Relaxed structures from a DFT study of TiSi2 (Fddd); C54 structure, axes b < a < c, in tension along [001]

They can include metastable forms, forms that only their symmetry keeps from distorting, and reference structures, such as a clean host or a free molecule. Many lattices were held, and may come from another functional.

The crystal (TiSi2), relaxed in r2SCAN with its tensile strain held at 1% and its other strains free:
{"group": "Fddd", "origin": 2, "cell": {"a": 4.771, "b": 8.231, "c": 8.6}, "sites": [["Si", "16f", 0.125, 0.2873, 0.125], ["Ti", "8b", 0.125, 0.125, 0.625]]}

The crystal (TiSi2), relaxed in r2SCAN with its tensile strain held at 2.5% and its other strains free:
{"group": "Fddd", "origin": 2, "cell": {"a": 4.754, "b": 8.227, "c": 8.727}, "sites": [["Si", "16f", 0.125, 0.2867, 0.125], ["Ti", "8b", 0.125, 0.125, 0.625]]}

The crystal (TiSi2), relaxed in r2SCAN with its tensile strain held at 5% and its other strains free:
{"group": "Fddd", "origin": 2, "cell": {"a": 4.729, "b": 8.208, "c": 8.94}, "sites": [["Si", "16f", 0.125, 0.2852, 0.125], ["Ti", "8b", 0.125, 0.125, 0.625]]}

The crystal (TiSi2), relaxed in r2SCAN with its tensile strain held at 7.5% and its other strains free:
{"group": "Fddd", "origin": 2, "cell": {"a": 4.71, "b": 8.194, "c": 9.153}, "sites": [["Si", "16f", 0.125, 0.2842, 0.125], ["Ti", "8b", 0.125, 0.125, 0.625]]}

The crystal (TiSi2), relaxed in r2SCAN with its tensile strain held at 10% and its other strains free:
{"group": "Fddd", "origin": 2, "cell": {"a": 4.69, "b": 8.174, "c": 9.366}, "sites": [["Si", "16f", 0.125, 0.2833, 0.125], ["Ti", "8b", 0.125, 0.125, 0.625]]}

The crystal (TiSi2), relaxed in r2SCAN with its tensile strain held at 12.5% and its other strains free:
{"group": "Fddd", "origin": 2, "cell": {"a": 4.672, "b": 8.155, "c": 9.579}, "sites": [["Si", "16f", 0.125, 0.2824, 0.125], ["Ti", "8b", 0.125, 0.125, 0.625]]}

The crystal (TiSi2), relaxed in r2SCAN with its tensile strain held at 15% and its other strains free:
{"group": "Fddd", "origin": 2, "cell": {"a": 4.649, "b": 8.128, "c": 9.792}, "sites": [["Si", "16f", 0.125, 0.2817, 0.125], ["Ti", "8b", 0.125, 0.125, 0.625]]}

The crystal (TiSi2), relaxed in r2SCAN with its tensile strain held at 17.5% and its other strains free:
{"group": "Fddd", "origin": 2, "cell": {"a": 4.635, "b": 8.108, "c": 10.004}, "sites": [["Si", "16f", 0.125, 0.2819, 0.125], ["Ti", "8b", 0.125, 0.125, 0.625]]}

The crystal (TiSi2), relaxed in r2SCAN with its tensile strain held at 25% and its other strains free:
{"group": "Fddd", "origin": 2, "cell": {"a": 4.615, "b": 7.997, "c": 10.643}, "sites": [["Si", "16f", 0.125, 0.2846, 0.125], ["Ti", "8b", 0.125, 0.125, 0.625]]}

The crystal (TiSi2), relaxed in r2SCAN with its tensile strain held at 22.5% and its other strains free:
{"group": "Fddd", "origin": 2, "cell": {"a": 4.622, "b": 8.036, "c": 10.43}, "sites": [["Si", "16f", 0.125, 0.2836, 0.125], ["Ti", "8b", 0.125, 0.125, 0.625]]}

The crystal (TiSi2), relaxed in r2SCAN with its tensile strain held at 20% and its other strains free:
{"group": "Fddd", "origin": 2, "cell": {"a": 4.629, "b": 8.073, "c": 10.217}, "sites": [["Si", "16f", 0.125, 0.2826, 0.125], ["Ti", "8b", 0.125, 0.125, 0.625]]}

The crystal (TiSi2), relaxed in PBEsol with its tensile strain held at 1% and its other strains free:
{"group": "Fddd", "origin": 2, "cell": {"a": 4.753, "b": 8.182, "c": 8.584}, "sites": [["Si", "16f", 0.125, 0.2885, 0.125], ["Ti", "8b", 0.125, 0.125, 0.625]]}

The crystal (TiSi2), relaxed in PBEsol with its tensile strain held at 2.5% and its other strains free:
{"group": "Fddd", "origin": 2, "cell": {"a": 4.736, "b": 8.177, "c": 8.712}, "sites": [["Si", "16f", 0.125, 0.288, 0.125], ["Ti", "8b", 0.125, 0.125, 0.625]]}

The crystal (TiSi2), relaxed in PBEsol with its tensile strain held at 5% and its other strains free:
{"group": "Fddd", "origin": 2, "cell": {"a": 4.712, "b": 8.161, "c": 8.924}, "sites": [["Si", "16f", 0.125, 0.2868, 0.125], ["Ti", "8b", 0.125, 0.125, 0.625]]}

The crystal (TiSi2), relaxed in PBEsol with its tensile strain held at 7.5% and its other strains free:
{"group": "Fddd", "origin": 2, "cell": {"a": 4.69, "b": 8.14, "c": 9.137}, "sites": [["Si", "16f", 0.125, 0.2858, 0.125], ["Ti", "8b", 0.125, 0.125, 0.625]]}

The crystal (TiSi2), relaxed in PBEsol with its tensile strain held at 10% and its other strains free:
{"group": "Fddd", "origin": 2, "cell": {"a": 4.67, "b": 8.122, "c": 9.349}, "sites": [["Si", "16f", 0.125, 0.285, 0.125], ["Ti", "8b", 0.125, 0.125, 0.625]]}

The crystal (TiSi2), relaxed in PBEsol with its tensile strain held at 12.5% and its other strains free:
{"group": "Fddd", "origin": 2, "cell": {"a": 4.652, "b": 8.1, "c": 9.562}, "sites": [["Si", "16f", 0.125, 0.2842, 0.125], ["Ti", "8b", 0.125, 0.125, 0.625]]}

The crystal (TiSi2), relaxed in PBEsol with its tensile strain held at 15% and its other strains free:
{"group": "Fddd", "origin": 2, "cell": {"a": 4.634, "b": 8.072, "c": 9.774}, "sites": [["Si", "16f", 0.125, 0.284, 0.125], ["Ti", "8b", 0.125, 0.125, 0.625]]}

The crystal (TiSi2), relaxed in PBEsol with its tensile strain held at 17.5% and its other strains free:
{"group": "Fddd", "origin": 2, "cell": {"a": 4.621, "b": 8.045, "c": 9.987}, "sites": [["Si", "16f", 0.125, 0.2841, 0.125], ["Ti", "8b", 0.125, 0.125, 0.625]]}

The crystal (TiSi2), relaxed in PBEsol with its tensile strain held at 20% and its other strains free:
{"group": "Fddd", "origin": 2, "cell": {"a": 4.609, "b": 8.016, "c": 10.199}, "sites": [["Si", "16f", 0.125, 0.2842, 0.125], ["Ti", "8b", 0.125, 0.125, 0.625]]}

The crystal (TiSi2), relaxed in PBEsol with its tensile strain held at 25% and its other strains free:
{"group": "Fddd", "origin": 2, "cell": {"a": 4.601, "b": 7.932, "c": 10.624}, "sites": [["Si", "16f", 0.125, 0.2862, 0.125], ["Ti", "8b", 0.125, 0.125, 0.625]]}

The crystal (TiSi2), relaxed in PBEsol with its tensile strain held at 22.5% and its other strains free:
{"group": "Fddd", "origin": 2, "cell": {"a": 4.606, "b": 7.974, "c": 10.412}, "sites": [["Si", "16f", 0.125, 0.2853, 0.125], ["Ti", "8b", 0.125, 0.125, 0.625]]}

The crystal (TiSi2), relaxed in PBEsol with its tensile strain held at 27.5% and its other strains free:
{"group": "Fddd", "origin": 2, "cell": {"a": 4.642, "b": 7.773, "c": 10.837}, "sites": [["Si", "16f", 0.125, 0.2859, 0.125], ["Ti", "8b", 0.125, 0.125, 0.625]]}

The crystal (TiSi2), relaxed in RPBE with its tensile strain held at 1% and its other strains free:
{"group": "Fddd", "origin": 2, "cell": {"a": 4.822, "b": 8.314, "c": 8.687}, "sites": [["Si", "16f", 0.125, 0.2873, 0.125], ["Ti", "8b", 0.125, 0.125, 0.625]]}

The crystal (TiSi2), relaxed in RPBE with its tensile strain held at 2.5% and its other strains free:
{"group": "Fddd", "origin": 2, "cell": {"a": 4.805, "b": 8.309, "c": 8.816}, "sites": [["Si", "16f", 0.125, 0.2867, 0.125], ["Ti", "8b", 0.125, 0.125, 0.625]]}

The crystal (TiSi2), relaxed in RPBE with its tensile strain held at 5% and its other strains free:
{"group": "Fddd", "origin": 2, "cell": {"a": 4.78, "b": 8.292, "c": 9.031}, "sites": [["Si", "16f", 0.125, 0.2853, 0.125], ["Ti", "8b", 0.125, 0.125, 0.625]]}

The crystal (TiSi2), relaxed in RPBE with its tensile strain held at 7.5% and its other strains free:
{"group": "Fddd", "origin": 2, "cell": {"a": 4.759, "b": 8.271, "c": 9.246}, "sites": [["Si", "16f", 0.125, 0.2844, 0.125], ["Ti", "8b", 0.125, 0.125, 0.625]]}

The crystal (TiSi2), relaxed in RPBE with its tensile strain held at 10% and its other strains free:
{"group": "Fddd", "origin": 2, "cell": {"a": 4.739, "b": 8.248, "c": 9.461}, "sites": [["Si", "16f", 0.125, 0.2835, 0.125], ["Ti", "8b", 0.125, 0.125, 0.625]]}

The crystal (TiSi2), relaxed in RPBE with its tensile strain held at 12.5% and its other strains free:
{"group": "Fddd", "origin": 2, "cell": {"a": 4.72, "b": 8.224, "c": 9.676}, "sites": [["Si", "16f", 0.125, 0.2826, 0.125], ["Ti", "8b", 0.125, 0.125, 0.625]]}

The crystal (TiSi2), relaxed in RPBE with its tensile strain held at 15% and its other strains free:
{"group": "Fddd", "origin": 2, "cell": {"a": 4.7, "b": 8.196, "c": 9.891}, "sites": [["Si", "16f", 0.125, 0.2823, 0.125], ["Ti", "8b", 0.125, 0.125, 0.625]]}

The crystal (TiSi2), relaxed in RPBE with its tensile strain held at 17.5% and its other strains free:
{"group": "Fddd", "origin": 2, "cell": {"a": 4.686, "b": 8.172, "c": 10.106}, "sites": [["Si", "16f", 0.125, 0.2824, 0.125], ["Ti", "8b", 0.125, 0.125, 0.625]]}

The crystal (TiSi2), relaxed in RPBE with its tensile strain held at 20% and its other strains free:
{"group": "Fddd", "origin": 2, "cell": {"a": 4.679, "b": 8.144, "c": 10.322}, "sites": [["Si", "16f", 0.125, 0.283, 0.125], ["Ti", "8b", 0.125, 0.125, 0.625]]}

The crystal (TiSi2), relaxed in RPBE with its tensile strain held at 25% and its other strains free:
{"group": "Fddd", "origin": 2, "cell": {"a": 4.671, "b": 8.048, "c": 10.752}, "sites": [["Si", "16f", 0.125, 0.285, 0.125], ["Ti", "8b", 0.125, 0.125, 0.625]]}

The crystal (TiSi2), relaxed in RPBE with its tensile strain held at 22.5% and its other strains free:
{"group": "Fddd", "origin": 2, "cell": {"a": 4.675, "b": 8.097, "c": 10.537}, "sites": [["Si", "16f", 0.125, 0.2841, 0.125], ["Ti", "8b", 0.125, 0.125, 0.625]]}
